Relaxed structures: Cs2PdF3Br

In Cs2PdF3Br, every Br atom was replaced by Cl or I. Each began in the structure of Cs2PdF3Br, and the atoms and the lattice relaxed within its symmetry.

Cs2PdF3Br (Amm2), relaxed in vdW-DF2 (VASP) (doubtful: it relaxed to a cell whose proportions differ from the given one's by over 8%):
{"group": "Amm2", "cell": {"a": 4.215, "b": 11.062, "c": 8.204}, "sites": [["Br", "2b", 0.5, 0, 0.5908], ["Cs", "4d", 0, 0.2012, 0.986], ["F", "2b", 0.5, 0, 0.0306], ["F", "4e", 0.5, 0.1842, 0.2744], ["Pd", "2b", 0.5, 0, 0.2856]]}

Cs2PdF3Cl (Amm2), relaxed in HSE06 (VASP):
{"group": "Amm2", "cell": {"a": 4.139, "b": 10.394, "c": 8.857}, "sites": [["Cl", "2b", 0.5, 0, 0.5353], ["Cs", "4d", 0, 0.2197, 0.0074], ["F", "2b", 0.5, 0, 0.0524], ["F", "4e", 0.5, 0.1896, 0.2733], ["Pd", "2b", 0.5, 0, 0.2785]]}

Cs2PdF3Cl (Amm2), relaxed in PBEsol (GPAW):
{"group": "Amm2", "cell": {"a": 4.068, "b": 10.148, "c": 8.69}, "sites": [["Cl", "2b", 0.5, 0, 0.538], ["Cs", "4d", 0, 0.2203, 0.0097], ["F", "2b", 0.5, 0, 0.0469], ["F", "4e", 0.5, 0.1948, 0.2728], ["Pd", "2b", 0.5, 0, 0.2781]]}

Cs2PdF3Cl (Amm2), relaxed in vdW-DF2 (VASP):
{"group": "Amm2", "cell": {"a": 4.186, "b": 10.621, "c": 8.605}, "sites": [["Cl", "2b", 0.5, 0, 0.5561], ["Cs", "4d", 0, 0.2145, 0.0011], ["F", "2b", 0.5, 0, 0.0406], ["F", "4e", 0.5, 0.1918, 0.2735], ["Pd", "2b", 0.5, 0, 0.2818]]}

Cs2PdF3I (Amm2), relaxed in PBEsol (GPAW):
{"group": "Amm2", "cell": {"a": 4.166, "b": 10.883, "c": 7.989}, "sites": [["Cs", "4d", 0, 0.1987, 0.9858], ["F", "2b", 0.5, 0, 0.0268], ["F", "4e", 0.5, 0.1817, 0.2727], ["I", "2b", 0.5, 0, 0.602], ["Pd", "2b", 0.5, 0, 0.2821]]}

Cs2PdF3I (Amm2), relaxed in r2SCAN (VASP):
{"group": "Amm2", "cell": {"a": 4.195, "b": 11.05, "c": 8.039}, "sites": [["Cs", "4d", 0, 0.197, 0.9829], ["F", "2b", 0.5, 0, 0.0299], ["F", "4e", 0.5, 0.1791, 0.2729], ["I", "2b", 0.5, 0, 0.603], ["Pd", "2b", 0.5, 0, 0.2834]]}

Cs2PdF3I (Amm2), relaxed in vdW-DF2 (VASP):
{"group": "Amm2", "cell": {"a": 4.262, "b": 11.324, "c": 8.2}, "sites": [["Cs", "4d", 0, 0.1963, 0.9821], ["F", "2b", 0.5, 0, 0.025], ["F", "4e", 0.5, 0.1806, 0.2736], ["I", "2b", 0.5, 0, 0.6077], ["Pd", "2b", 0.5, 0, 0.2837]]}
